Relaxed point defects in W5S20Na4 (P1)

Each is one defect in a periodic cell, named by the atoms that it adds and removes. Nearby atoms may have rearranged, and its site needn't be the most stable one. Unless it was free, the lattice is the bulk crystal's, which may come from another functional.

One Na vacancy (Na11S60W15, charge -1), loosely relaxed in r2SCAN+rVV10:
86
Lattice="-4.776 10.2657 0.1521 10.2508 5.1828 0.5686 -2.4253 -5.6481 -15.0517" pbc="T T T"
W -3.064 -2.782 -14.968
W -0.063 -3.808 -14.888
W -3.656 0.3 -14.88
W -0.654 -0.716 -14.803
W -4.24 3.387 -14.805
W 2.36 -1.731 -14.728
W 1.764 1.341 -14.651
W -1.235 2.366 -14.71
W 4.768 0.334 -14.571
W 1.175 4.433 -14.569
W -1.829 5.447 -14.64
W 4.186 3.419 -14.493
W 0.586 7.516 -14.498
W 3.588 6.494 -14.415
W 2.995 9.585 -14.331
S -1.929 -4.206 -13.4
S 0.499 -2.141 -13.255
S -2.516 -1.12 -13.324
S -0.091 0.942 -13.151
S -3.105 1.969 -13.228
S -3.692 5.05 -13.158
S 2.912 -0.069 -13.081
S -0.676 4.035 -13.076
S 2.327 3.012 -13.02
S -1.274 7.12 -13.003
S 5.319 1.999 -12.921
S 1.727 6.103 -12.928
S 1.129 9.183 -12.858
S 4.727 5.08 -12.84
S 4.141 8.157 -12.777
S -0.986 -1.954 -10.229
S 0.592 -0.679 -9.949
S 1.217 2.696 -9.767
S 2.51 4.354 -9.783
S 2.722 8.534 -9.809
S 4.756 0.265 -9.709
Na -3.159 2.764 -9.656
S 4.284 9.853 -9.568
S -1.361 4.841 -9.53
S 6.491 5.193 -9.415
Na 4.889 2.979 -9.229
S -0.341 3.319 -8.598
S 1.177 9.183 -8.604
S 7.731 3.879 -8.428
S 1.372 -1.231 -8.133
Na 0.557 6.363 -8.022
S 2.832 4.803 -7.843
S 5.094 9.421 -7.724
Na -3.158 6.033 -7.573
Na -0.759 0.536 -7.477
Na 2.881 11.239 -7.328
Na 3.439 0.32 -7.127
Na 5.247 5.596 -6.838
S -3.157 2.343 -6.704
S 4.936 2.716 -6.381
S -1.304 7.691 -6.408
S 0.967 2.127 -5.667
S 2.498 7.612 -5.492
S 4.458 12.782 -5.295
S -2.242 1.482 -5.057
S 6.06 1.589 -5.029
Na 5.021 8.681 -4.693
S -0.692 2.74 -4.578
S -0.592 7.044 -4.584
S 2.157 0.886 -4.537
Na 3.092 3.549 -4.518
S 3.712 6.253 -4.521
Na -3.204 8.472 -4.526
S 5.657 11.361 -4.411
S 7.536 2.82 -4.299
S 1.023 8.277 -4.234
S 0.621 1.55 -1.473
S -2.962 5.651 -1.491
S 0.032 4.638 -1.401
S -3.555 8.731 -1.41
S 3.036 3.613 -1.32
S -0.548 7.716 -1.292
S 6.039 2.592 -1.23
S 5.453 5.682 -1.167
S 2.44 6.702 -1.228
S 1.858 9.781 -1.153
S -1.137 10.794 -1.241
S 8.459 4.667 -1.087
S 4.863 8.763 -1.086
S 7.873 7.752 -0.994
S 4.272 11.846 -1.002

One W vacancy (Na12S60W14, charge -4), relaxed in r2SCAN+rVV10:
86
Lattice="-4.776 10.2657 0.1521 10.2508 5.1828 0.5686 -2.4253 -5.6481 -15.0517" pbc="T T T"
W -3.08 -2.836 -14.968
W -0.128 -3.931 -14.896
W -3.65 0.246 -14.896
W -0.628 -0.819 -14.801
W -4.325 3.323 -14.826
W 2.411 -1.785 -14.691
W 1.79 1.265 -14.653
W 4.77 0.284 -14.547
W 4.202 3.358 -14.49
W 0.569 7.478 -14.457
W 3.545 6.407 -14.4
W 2.954 9.525 -14.314
S -1.975 -4.261 -13.39
S 0.526 -2.267 -13.269
S -2.51 -1.169 -13.337
S -3.073 1.945 -13.289
S -0.079 0.857 -13.172
S -0.71 3.985 -13.25
S -3.756 4.961 -13.232
S 2.919 -0.104 -13.059
S 2.342 2.94 -13.022
S 5.324 1.96 -12.907
S 1.679 5.999 -12.926
S -1.248 7.128 -12.924
S 4.742 5.026 -12.84
S 4.089 8.069 -12.761
S 1.118 9.14 -12.828
Na -3.601 3.511 -10.807
S -0.899 -1.742 -10.348
Na -1.556 8.277 -10.349
S 0.931 3.521 -10.176
Na 4.898 3.21 -9.979
S 0.639 -0.442 -9.894
S 2.649 8.698 -9.852
S 2.423 4.895 -9.738
S -1.852 5.349 -9.669
S 4.621 0.296 -9.632
S 4.146 10.059 -9.451
S 6.61 5.358 -9.41
S -2.45 -1.24 -9.078
S -0.601 3.933 -8.863
S 1.099 9.193 -8.586
S 1.323 -1.12 -8.065
S 3.142 4.291 -7.895
Na -0.951 0.981 -7.789
S 4.913 9.433 -7.637
Na -3.256 5.863 -7.311
Na 0.917 5.951 -7.299
Na 2.782 11.235 -7.061
Na 3.448 0.364 -7.045
Na 5.249 5.844 -6.998
S -3.151 2.554 -6.733
S -1.255 7.575 -6.379
S 5.27 2.397 -6.331
S 0.881 2.259 -5.76
S 2.709 7.476 -5.37
S 4.439 12.745 -5.083
S -2.32 1.743 -5.009
S 2.037 0.959 -4.661
S -0.424 6.673 -4.696
S -0.694 2.932 -4.604
S 3.941 6.06 -4.512
S 1.322 11.795 -4.471
Na -3.044 8.405 -4.253
S 5.698 11.334 -4.252
Na 3.596 3.192 -4.141
S 1.12 7.911 -4.118
S 7.581 2.821 -4.005
Na 5.227 8.506 -4.044
S 0.56 1.481 -1.48
S -2.969 5.598 -1.489
S 0.049 4.577 -1.402
S -3.642 8.639 -1.404
S 3.079 3.489 -1.283
S -0.553 7.689 -1.296
S 5.48 5.609 -1.154
S 2.49 6.567 -1.237
S 1.952 9.622 -1.243
S -1.245 10.687 -1.227
S 8.439 4.609 -1.068
S 4.905 8.679 -1.089
S 7.873 7.691 -0.989
S 4.225 11.774 -0.974
S 1.249 12.736 -0.913
W 1.253 7.936 0.283
W 3.596 9.972 0.459

One W vacancy (Na12S60W14, charge -3, atomic moments summing to 0.8 μB), loosely relaxed in r2SCAN+rVV10:
86
Lattice="-4.776 10.2657 0.1521 10.2508 5.1828 0.5686 -2.4253 -5.6481 -15.0517" pbc="T T T"
W -3.083 -2.839 -14.966
W -0.14 -3.949 -14.895
W -3.643 0.246 -14.895
W -0.629 -0.826 -14.799
W 2.437 -1.794 -14.685
W 1.78 1.26 -14.652
W 4.762 0.276 -14.545
W 4.198 3.355 -14.491
W 3.551 6.399 -14.404
W 0.575 7.444 -14.446
W 2.947 9.514 -14.315
S -1.986 -4.269 -13.39
S 0.53 -2.281 -13.275
S -2.51 -1.172 -13.333
S -3.07 1.959 -13.299
S -0.076 0.844 -13.166
S -0.712 3.973 -13.216
S -3.794 4.944 -13.204
S 2.915 -0.102 -13.056
S 2.337 2.942 -13.03
S 5.317 1.955 -12.908
S 1.699 5.994 -12.912
S -1.252 7.125 -12.907
S 4.749 5.02 -12.842
S 4.083 8.062 -12.768
S 1.114 9.128 -12.83
Na -3.619 3.46 -10.729
S -0.917 -1.728 -10.326
Na -1.571 8.246 -10.296
S 0.938 3.493 -10.151
S 0.653 -0.467 -9.887
S 2.65 8.687 -9.862
Na 4.909 3.178 -9.849
S 4.616 0.29 -9.676
S 2.438 4.86 -9.741
S -1.849 5.342 -9.69
S 6.577 5.4 -9.462
S 4.161 10.039 -9.476
S -2.479 -1.174 -9.092
S -0.596 3.944 -8.858
S 1.095 9.201 -8.616
S 1.355 -1.148 -8.073
S 3.136 4.298 -7.882
Na -0.947 1.019 -7.785
S 4.927 9.425 -7.663
Na -3.241 5.841 -7.31
Na 0.93 5.967 -7.286
Na 3.454 0.367 -7.05
Na 2.784 11.242 -7.087
Na 5.224 5.887 -7.022
S -3.135 2.566 -6.749
S 5.286 2.398 -6.351
S -1.223 7.564 -6.387
S 0.894 2.279 -5.745
S 2.717 7.485 -5.356
S 4.438 12.74 -5.09
S -2.32 1.783 -5.008
S -0.424 6.714 -4.668
S 2.039 0.972 -4.643
S -0.689 2.965 -4.604
S 3.957 6.08 -4.497
S 1.321 11.812 -4.483
Na -3.067 8.423 -4.342
S 5.69 11.332 -4.251
Na 3.594 3.226 -4.211
S 1.129 7.943 -4.114
Na 5.248 8.52 -4.106
S 7.582 2.831 -4.025
S 0.552 1.475 -1.477
S -2.959 5.591 -1.49
S 0.049 4.572 -1.4
S -3.65 8.632 -1.41
S 3.086 3.471 -1.274
S -0.542 7.698 -1.284
S -1.28 10.677 -1.255
S 5.476 5.608 -1.152
S 2.487 6.559 -1.238
S 1.933 9.63 -1.229
S 8.429 4.59 -1.057
S 4.892 8.684 -1.082
S 7.868 7.683 -0.984
S 4.233 11.772 -0.979
S 1.237 12.711 -0.902
W -1.916 8.979 0.221
W 1.288 7.948 0.294
W 3.593 9.998 0.468

One S vacancy (Na12S59W15, charge +2), relaxed in r2SCAN+rVV10:
86
Lattice="-4.776 10.2657 0.1521 10.2508 5.1828 0.5686 -2.4253 -5.6481 -15.0517" pbc="T T T"
W -3.005 -2.735 -14.966
W -0.007 -3.764 -14.891
W -3.601 0.341 -14.885
W -0.599 -0.669 -14.808
W -4.181 3.434 -14.812
W 2.412 -1.685 -14.721
W -1.175 2.413 -14.707
W 4.826 0.376 -14.553
W 1.815 1.391 -14.635
W -1.775 5.491 -14.628
W 4.232 3.466 -14.48
W 1.228 4.484 -14.545
W 0.65 7.565 -14.47
W 3.641 6.538 -14.408
W 3.053 9.632 -14.32
S -1.867 -4.154 -13.398
S 0.545 -2.099 -13.264
S -2.457 -1.07 -13.332
S -0.044 0.983 -13.151
S -3.049 2.01 -13.241
S -3.644 5.093 -13.161
S 2.965 -0.022 -13.075
S -0.631 4.078 -13.062
S 2.374 3.057 -12.992
S -1.222 7.165 -12.992
S 5.382 2.048 -12.918
S 1.791 6.147 -12.906
S 4.785 5.13 -12.838
S 4.208 8.205 -12.78
S 1.197 9.233 -12.836
Na -3.68 2.607 -10.365
Na -1.457 8.647 -10.386
S -0.982 -1.998 -10.279
S 0.593 -0.697 -10.07
Na 4.697 2.94 -10.108
S 2.859 8.311 -9.781
S 5.103 0.188 -9.547
S 6.389 5.004 -9.511
S -0.008 2.714 -9.409
S 4.317 9.737 -9.442
S 1.416 4.175 -9.146
S 1.285 8.827 -8.57
S 7.768 3.882 -8.48
S -1.735 3.256 -8.428
S 1.584 -1.298 -8.348
S 2.94 3.517 -7.951
S 5.277 9.239 -7.683
Na 2.563 11.316 -7.588
Na -0.488 0.304 -7.396
Na -3.418 6.205 -7.417
Na 3.533 0.333 -7.119
Na 5.124 5.251 -7.003
S -3.16 2.23 -6.689
Na 0.647 5.473 -6.719
S -1.22 7.579 -6.462
S 5.284 2.365 -6.384
S 0.918 2.412 -5.688
S 2.647 7.412 -5.685
S 4.352 12.84 -5.333
S -2.063 1.458 -5.169
S 2.094 1.074 -4.694
S 3.975 6.244 -4.617
S -0.459 7.114 -4.599
Na 4.884 8.895 -4.621
S 6.017 1.992 -4.504
S -0.746 2.925 -4.546
S 1.233 8.288 -4.456
Na 3.493 3.441 -4.384
Na -3.089 8.544 -4.428
S 7.6 3.281 -4.298
S 5.588 11.551 -4.302
S 0.673 1.594 -1.472
S -2.916 5.693 -1.486
S 0.087 4.681 -1.405
S -3.505 8.778 -1.403
S 3.097 3.659 -1.32
S -0.485 7.761 -1.296
S 6.11 2.639 -1.2
S 2.503 6.751 -1.226
S -1.076 10.843 -1.242
S 8.516 4.712 -1.064
S 5.512 5.73 -1.15
S 4.91 8.814 -1.064
S 1.917 9.832 -1.138
S 7.918 7.793 -0.978
S 4.317 11.894 -0.983

One S vacancy (Na12S59W15, charge +1, atomic moments summing to 0.7 μB), loosely relaxed in r2SCAN+rVV10:
86
Lattice="-4.776 10.2657 0.1521 10.2508 5.1828 0.5686 -2.4253 -5.6481 -15.0517" pbc="T T T"
W -0.03 -3.759 -14.87
W -3.029 -2.73 -14.949
W -3.625 0.347 -14.871
W -0.622 -0.665 -14.79
W -4.208 3.437 -14.799
W 2.39 -1.68 -14.704
W -1.203 2.418 -14.699
W 1.791 1.396 -14.62
W -1.801 5.497 -14.62
W 4.804 0.381 -14.538
W 4.209 3.47 -14.464
W 1.203 4.486 -14.532
W 0.625 7.568 -14.455
W 3.618 6.543 -14.39
W 3.03 9.634 -14.304
S -1.891 -4.151 -13.379
S -2.483 -1.065 -13.316
S 0.526 -2.093 -13.242
S -3.074 2.017 -13.226
S 2.942 -0.017 -13.059
S -0.071 0.992 -13.136
S -0.663 4.084 -13.057
S -3.665 5.094 -13.146
S 2.35 3.062 -12.979
S -1.245 7.167 -12.974
S 5.357 2.053 -12.899
S 1.765 6.149 -12.89
S 4.762 5.133 -12.82
S 4.184 8.208 -12.762
S 1.172 9.236 -12.822
S -0.97 -1.92 -10.317
Na -1.566 8.705 -10.313
Na -3.244 2.617 -10.142
Na 4.722 3.038 -10.056
S 0.523 -0.536 -9.997
S 0.6 3.138 -9.92
S 2.811 8.376 -9.806
S 5.041 0.244 -9.584
S 6.441 5.073 -9.478
S 4.28 9.776 -9.465
S 1.983 4.545 -9.35
S -1.015 3.356 -8.679
S 1.224 8.883 -8.598
S 7.746 3.829 -8.499
S 1.484 -1.21 -8.278
S 3.14 3.659 -7.865
S 5.372 9.166 -7.816
Na -0.733 0.638 -7.578
Na 2.552 11.273 -7.56
Na -3.446 6.123 -7.414
Na 3.456 0.441 -7.165
Na 0.526 5.313 -6.956
Na 5.242 5.284 -6.87
S -3.108 2.095 -6.627
S -1.274 7.515 -6.517
S 5.305 2.324 -6.305
S 0.88 2.263 -5.654
S 2.563 7.274 -5.641
S 4.345 12.708 -5.272
S -2.174 1.443 -4.939
Na 4.953 8.679 -4.83
S -0.555 6.975 -4.653
Na -3.235 8.479 -4.652
S 2.073 0.953 -4.633
S -0.739 2.858 -4.497
Na 3.405 3.368 -4.482
S 3.845 6.128 -4.503
S 6.023 1.859 -4.435
S 1.123 8.152 -4.444
S 5.554 11.358 -4.283
S 7.613 3.139 -4.208
S 0.652 1.598 -1.453
S -2.94 5.697 -1.469
S 0.065 4.684 -1.389
S -3.531 8.78 -1.392
S 3.073 3.662 -1.302
S -0.515 7.765 -1.289
S 6.085 2.648 -1.185
S 2.478 6.754 -1.21
S -1.104 10.849 -1.228
S 8.493 4.716 -1.05
S 5.488 5.735 -1.135
S 4.887 8.816 -1.051
S 1.892 9.836 -1.132
S 7.897 7.8 -0.962
S 4.296 11.897 -0.967

One interstitial W atom (Na12S60W16, charge +4), loosely relaxed in r2SCAN+rVV10:
88
Lattice="-4.776 10.2657 0.1521 10.2508 5.1828 0.5686 -2.4253 -5.6481 -15.0517" pbc="T T T"
W -2.958 -2.716 -14.889
W 0.03 -3.747 -14.776
W -3.563 0.362 -14.812
W -0.562 -0.649 -14.708
W -4.145 3.439 -14.732
W 2.454 -1.668 -14.627
W 1.854 1.413 -14.564
W -1.142 2.429 -14.644
W 4.861 0.391 -14.497
W 1.269 4.491 -14.481
W -1.727 5.506 -14.55
W 4.273 3.486 -14.417
W 0.683 7.581 -14.414
W 3.689 6.554 -14.323
W 3.088 9.646 -14.245
S -1.841 -4.143 -13.311
S -2.434 -1.049 -13.248
S -3.007 2.026 -13.164
S 0.591 -2.073 -13.147
S -0.005 1.017 -13.075
S -3.592 5.096 -13.073
S 3.007 0.008 -13.006
S -0.586 4.085 -12.996
S 5.419 2.061 -12.867
S 2.421 3.077 -12.927
S -1.17 7.179 -12.91
S 4.83 5.137 -12.76
S 1.825 6.161 -12.842
S 1.213 9.249 -12.789
S 4.244 8.223 -12.695
Na 2.934 -1.348 -10.413
S -1.05 -1.834 -10.277
Na 5.479 3.243 -10.302
Na -3.511 3.307 -10.323
Na 1.06 6.379 -9.999
S 2.662 8.901 -10.024
S 0.316 -0.285 -9.816
S 4.707 0.635 -9.649
S 1.201 2.709 -9.503
S 4.193 10.1 -9.367
S 2.713 4.065 -9.298
S -1.286 4.952 -9.243
S 0.982 9.253 -8.877
S 6.524 5.295 -8.839
S 7.712 3.662 -8.361
S -0.274 3.527 -8.241
S 0.774 -0.577 -7.859
Na -1.606 0.94 -7.751
S 4.99 9.276 -7.652
S -2.44 8.375 -7.503
S 3.065 3.866 -7.275
Na 2.663 11.215 -7.265
Na 3.398 0.695 -7.185
Na -3.128 5.585 -7.158
S 1.643 6.421 -7.108
S 0.088 7.604 -6.433
Na 5.486 5.053 -6.196
S 5.406 2.181 -5.997
W 1.011 4.432 -5.977
S 6.86 7.722 -5.824
S 0.601 1.846 -5.689
S -0.646 5.992 -5.371
S 4.774 12.576 -5.107
Na 4.342 9.001 -4.842
S 1.944 0.798 -4.678
S -2.599 2.67 -4.546
S -0.587 3.117 -4.449
S 2.421 4.474 -4.348
Na -3.083 8.265 -4.329
S 1.785 11.606 -4.338
S 7.953 2.798 -4.062
S 5.853 11.127 -4.12
Na 4.056 2.291 -3.591
S 0.727 1.613 -1.384
S -2.87 5.714 -1.41
S 0.138 4.702 -1.318
S -3.468 8.79 -1.322
S 3.13 3.674 -1.19
S 2.54 6.758 -1.151
S -0.456 7.776 -1.241
S 5.538 5.742 -1.078
S 1.957 9.845 -1.073
S -1.045 10.861 -1.136
S 8.557 4.727 -1.006
S 4.952 8.825 -1.003
S 1.356 12.927 -0.982
S 7.978 7.815 -0.895
S 4.374 11.903 -0.902

One interstitial W atom (Na12S60W16, charge -4), loosely relaxed in r2SCAN+rVV10:
88
Lattice="-4.776 10.2657 0.1521 10.2508 5.1828 0.5686 -2.4253 -5.6481 -15.0517" pbc="T T T"
W -3.643 0.347 -14.894
S -1.891 -4.152 -13.445
S 0.545 -2.092 -13.315
S -2.479 -1.068 -13.346
S -3.073 2.012 -13.257
S 2.961 -0.007 -13.156
S -0.05 0.998 -13.196
S -3.656 5.11 -13.207
S 2.361 3.071 -13.065
S -0.656 4.098 -13.131
S -1.241 7.183 -13.055
S 5.348 2.053 -12.973
S 1.753 6.147 -12.968
S 1.165 9.244 -12.912
S 4.757 5.123 -12.847
S 4.169 8.208 -12.809
Na -3.768 3.151 -10.467
S -0.36 -1.105 -10.449
S 1.538 -0.273 -10.228
S 0.803 3.357 -10.146
S 5.935 5.762 -9.857
S 2.664 8.355 -9.799
S 2.225 4.794 -9.739
S -2.026 5.187 -9.703
Na -1.409 7.889 -9.7
S 4.701 0.112 -9.564
S 4.121 9.732 -9.376
Na 5.228 3.202 -9.102
S -0.796 3.727 -8.909
Na -2.139 0.637 -8.837
S 1.072 8.886 -8.594
S 7.766 2.474 -8.341
W -0.623 -1.865 -8.166
S 1.528 -0.729 -8.206
S 2.893 4.289 -7.857
S 4.945 9.081 -7.605
Na 0.808 5.983 -7.353
Na 4.832 6.206 -7.379
Na -3.225 5.34 -6.95
S -3.166 2.233 -6.789
Na 3.874 0.188 -6.663
S -1.394 7.425 -6.405
S 4.928 2.7 -6.102
S -0.669 -1.701 -6.009
S 0.909 1.948 -5.677
Na 3.931 10.916 -5.719
S 2.573 7.663 -5.446
S -2.31 1.407 -5.103
S -0.498 6.732 -4.664
S -0.728 2.641 -4.641
S 3.697 6.172 -4.602
S 1.999 0.64 -4.532
S 5.236 1.557 -4.381
Na 2.954 3.446 -4.445
Na -3.286 7.978 -4.372
S 0.964 8.137 -4.252
Na 5.58 8.069 -3.966
S 6.015 10.628 -3.803
S 2.422 11.741 -3.712
S 0.653 1.61 -1.517
S -2.931 5.708 -1.546
S 3.069 3.666 -1.376
S 0.059 4.7 -1.434
S -3.52 8.769 -1.439
S 6.084 2.651 -1.298
S 2.469 6.759 -1.268
S -0.53 7.759 -1.326
S -1.109 10.839 -1.288
S 5.488 5.744 -1.226
S 1.882 9.821 -1.203
S 8.501 4.713 -1.146
S 4.901 8.829 -1.138
S 4.314 11.9 -1.064
S 7.909 7.822 -1.046
W -0.605 2.925 0.046
W 2.398 1.894 0.112
W 1.807 4.984 0.209
W -1.783 9.08 0.214
W 4.82 3.972 0.266
W 1.218 8.067 0.302
W 7.235 6.039 0.417
W 4.225 7.053 0.354
W 3.631 10.14 0.427
W 0.633 11.156 0.351
W 6.644 9.14 0.509
W 3.049 13.218 0.506
W 6.052 12.175 0.608
W 5.455 15.284 0.671

One interstitial W atom (Na12S60W16, charge +3, atomic moments summing to 0.7 μB), loosely relaxed in r2SCAN+rVV10:
88
Lattice="-4.776 10.2657 0.1521 10.2508 5.1828 0.5686 -2.4253 -5.6481 -15.0517" pbc="T T T"
W -2.962 -2.706 -14.886
W 0.027 -3.735 -14.778
W -3.568 0.372 -14.811
W -0.565 -0.64 -14.71
W -4.151 3.452 -14.734
W 2.448 -1.658 -14.623
W 1.85 1.422 -14.562
W -1.146 2.439 -14.645
W 4.857 0.403 -14.489
W 1.265 4.502 -14.478
W -1.733 5.516 -14.55
W 4.27 3.495 -14.414
W 0.678 7.59 -14.408
W 3.683 6.565 -14.319
W 3.084 9.655 -14.244
S -1.843 -4.134 -13.31
S -2.437 -1.038 -13.248
S -3.013 2.038 -13.166
S 0.583 -2.064 -13.146
S -0.01 1.026 -13.076
S -3.598 5.106 -13.073
S 3.001 0.017 -13
S -0.591 4.094 -12.996
S 5.417 2.075 -12.858
S 2.417 3.087 -12.928
S -1.177 7.187 -12.907
S 4.826 5.148 -12.757
S 1.818 6.171 -12.834
S 1.21 9.259 -12.784
S 4.241 8.233 -12.694
Na 2.929 -1.372 -10.392
S -1.079 -1.833 -10.267
Na -3.452 3.182 -10.224
Na 5.459 3.251 -10.24
S 2.67 8.904 -10.022
Na 1.074 6.359 -9.855
S 0.303 -0.288 -9.825
S 4.705 0.63 -9.686
S 1.266 2.668 -9.58
S 2.735 4.055 -9.362
S 4.215 10.103 -9.395
S -1.275 4.875 -9.28
S 0.994 9.275 -8.869
S 6.51 5.287 -8.746
S -0.247 3.449 -8.274
S 7.715 3.653 -8.316
S 0.776 -0.574 -7.875
S 5.024 9.301 -7.674
Na -1.617 0.892 -7.608
S -2.424 8.396 -7.506
S 3.035 3.907 -7.295
Na 2.715 11.177 -7.254
Na 3.341 0.778 -7.231
Na -3.06 5.558 -7.151
S 1.713 6.479 -7.065
S 0.131 7.622 -6.373
W 0.951 4.379 -6.103
Na 5.325 5.068 -6.088
S 5.441 2.131 -6.038
S 6.882 7.759 -5.791
S 0.547 1.827 -5.678
S -0.673 5.978 -5.439
S 4.752 12.577 -5.103
Na 4.371 8.947 -4.877
S 1.918 0.749 -4.708
S -2.561 2.717 -4.509
S 2.466 4.403 -4.462
Na -2.992 8.219 -4.471
S -0.516 3.167 -4.431
S 1.773 11.59 -4.33
S 7.93 2.796 -4.056
S 5.828 11.123 -4.126
Na 3.992 2.289 -3.676
S 0.723 1.622 -1.384
S -2.877 5.723 -1.408
S 0.133 4.712 -1.318
S -3.474 8.798 -1.324
S 3.13 3.686 -1.196
S 2.536 6.767 -1.153
S -0.461 7.786 -1.241
S 6.126 2.673 -1.131
S 5.536 5.751 -1.074
S 1.953 9.856 -1.073
S -1.049 10.874 -1.141
S 8.55 4.738 -1.001
S 4.949 8.835 -1.001
S 7.975 7.824 -0.89
S 4.368 11.915 -0.899

One interstitial S atom (Na12S61W15, charge +4), loosely relaxed in r2SCAN+rVV10:
88
Lattice="-4.776 10.2657 0.1521 10.2508 5.1828 0.5686 -2.4253 -5.6481 -15.0517" pbc="T T T"
W -3.013 -2.799 -14.971
W -0.02 -3.829 -14.877
W -3.615 0.274 -14.894
W -0.61 -0.727 -14.799
W -4.191 3.372 -14.807
W 2.398 -1.748 -14.721
W -1.178 2.352 -14.717
W 4.815 0.31 -14.566
W 1.802 1.327 -14.647
W 1.213 4.424 -14.556
W -1.787 5.427 -14.631
W 4.229 3.405 -14.489
W 0.637 7.503 -14.485
W 3.629 6.469 -14.408
W 3.035 9.571 -14.319
S -1.885 -4.218 -13.397
S -2.475 -1.134 -13.331
S -3.042 1.932 -13.259
S 0.533 -2.159 -13.245
S -0.048 0.93 -13.155
S -3.649 5.027 -13.151
S 2.953 -0.076 -13.086
S -0.638 4.016 -13.069
S 2.37 2.998 -13.015
S -1.223 7.098 -13.009
S 5.369 1.982 -12.933
S 1.772 6.087 -12.917
S 4.773 5.06 -12.841
S 4.189 8.137 -12.778
S 1.176 9.169 -12.849
Na -4.261 2.692 -10.921
Na 2.684 -1.795 -10.707
Na 5.333 2.414 -10.082
S -1.372 -2.108 -10.018
S 0.12 -0.721 -9.892
S 1.029 2.803 -9.916
S 2.729 8.312 -9.777
S -1.529 5.65 -9.684
S 4.66 -0.213 -9.615
S 2.125 4.562 -9.565
S 4.15 9.801 -9.516
S -2.064 3.802 -9.342
S 6.176 5.036 -9.255
S 1.191 8.818 -8.505
S -0.381 2.862 -8.439
S 1.248 -1.235 -8.26
S 3.64 4.118 -8.314
S 7.454 3.952 -8.18
S 4.997 9.388 -7.705
Na 0.565 6.084 -7.599
Na -3.472 6.156 -7.424
Na 3.418 0.27 -7.113
Na -0.735 0.252 -7.019
Na 5.086 6.367 -6.975
S -2.96 2.883 -6.697
S 5.121 2.494 -6.455
Na 2.707 10.547 -6.478
S -1.402 7.643 -6.409
S 1.097 2.302 -5.65
S 2.584 7.614 -5.533
S 4.207 12.881 -5.351
S -2.087 1.928 -5.123
S 5.93 1.958 -4.666
S 2.19 0.977 -4.583
S -0.545 7.069 -4.642
S -0.467 3.1 -4.542
S 3.883 6.41 -4.485
S 1.053 8.339 -4.353
S 5.408 11.542 -4.39
S 7.458 3.295 -4.274
Na 3.402 3.609 -4.288
Na -3.149 8.428 -4.248
Na 5.242 8.739 -3.94
S 0.669 1.529 -1.467
S -2.927 5.634 -1.495
S 0.085 4.62 -1.399
S -3.516 8.715 -1.389
S 3.079 3.592 -1.306
S -0.5 7.699 -1.298
S 5.496 5.661 -1.159
S 2.487 6.683 -1.23
S -1.092 10.78 -1.233
S 8.508 4.652 -1.076
S 4.901 8.753 -1.067
S 1.904 9.773 -1.148
S 1.309 12.841 -1.06
S 7.917 7.73 -0.989
S 4.308 11.833 -0.991

Na in place of one W atom (Na13S60W14, charge +1), loosely relaxed in r2SCAN+rVV10:
87
Lattice="-4.776 10.2657 0.1521 10.2508 5.1828 0.5686 -2.4253 -5.6481 -15.0517" pbc="T T T"
W -3.07 -2.657 -14.973
W -4.377 3.479 -14.819
W 2.435 -1.571 -14.721
W 4.789 0.458 -14.561
W 1.217 4.445 -14.573
W 0.596 7.695 -14.48
S -1.979 -4.094 -13.402
S 0.547 -2.111 -13.302
S -2.499 -1 -13.337
S -3.073 2.112 -13.29
S -0.054 0.965 -13.167
S -3.895 5.072 -13.153
S 2.933 0.077 -13.07
S -0.569 3.985 -13.081
S 5.928 -0.94 -12.988
S 2.384 3.089 -13.013
S -1.224 7.346 -12.959
S 5.337 2.121 -12.91
S 1.681 6.168 -12.946
S 4.747 5.195 -12.842
S 4.062 8.215 -12.782
S -0.935 -1.963 -10.355
S 0.543 -0.565 -9.992
Na -3.444 2.753 -10.047
S 0.895 3.132 -10.019
Na -1.616 7.908 -9.964
S 2.662 8.324 -9.795
S 4.652 -0.055 -9.677
Na 5.038 2.752 -9.651
S 2.337 4.573 -9.696
S -1.889 5.007 -9.669
S 4.143 9.738 -9.512
S 6.511 5.069 -9.385
S -0.635 3.685 -8.743
S 1.123 8.902 -8.553
S 7.797 3.743 -8.489
S 1.311 -1.137 -8.185
S 3.165 4.035 -7.91
S 4.967 9.229 -7.707
Na -0.908 0.671 -7.58
Na 0.92 5.875 -7.314
Na -3.157 5.484 -7.171
Na 3.439 0.295 -7.085
Na 2.758 11.024 -7.091
Na 5.292 5.44 -6.82
S -3.235 2.364 -6.702
S -1.34 7.512 -6.451
S 5.219 2.361 -6.36
S 0.865 2.261 -5.794
S 2.662 7.415 -5.466
S 4.538 12.552 -5.26
S -2.271 1.662 -5.013
S 1.939 0.914 -4.694
S -0.723 2.966 -4.663
S -0.483 6.776 -4.715
S 3.806 6.034 -4.466
Na -3.204 8.37 -4.483
S 1.402 11.9 -4.51
S 7.711 2.936 -4.267
Na 3.428 3.221 -4.336
S 1.078 8.033 -4.278
Na 5.131 8.445 -4.18
S 5.662 11.204 -4.196
S 0.552 1.662 -1.498
S -2.954 5.76 -1.499
S 0.046 4.747 -1.419
S -3.646 8.788 -1.433
S 3.091 3.648 -1.303
S 2.496 6.714 -1.251
S -0.536 7.864 -1.277
S -1.346 10.839 -1.305
S 6.115 2.831 -1.232
S 5.492 5.822 -1.171
S 1.992 9.723 -1.23
S 8.471 4.806 -1.092
S 4.929 8.842 -1.095
S 7.884 7.865 -0.997
S 4.215 11.924 -0.977
W 2.269 1.88 0.132
W 1.798 4.98 0.231
W -1.219 6.058 0.153
W 1.302 8.047 0.304
W 4.222 7.083 0.395
Na 0.572 11.16 0.383
W 6.643 9.177 0.56
W 5.973 12.209 0.63
W 5.395 15.339 0.714
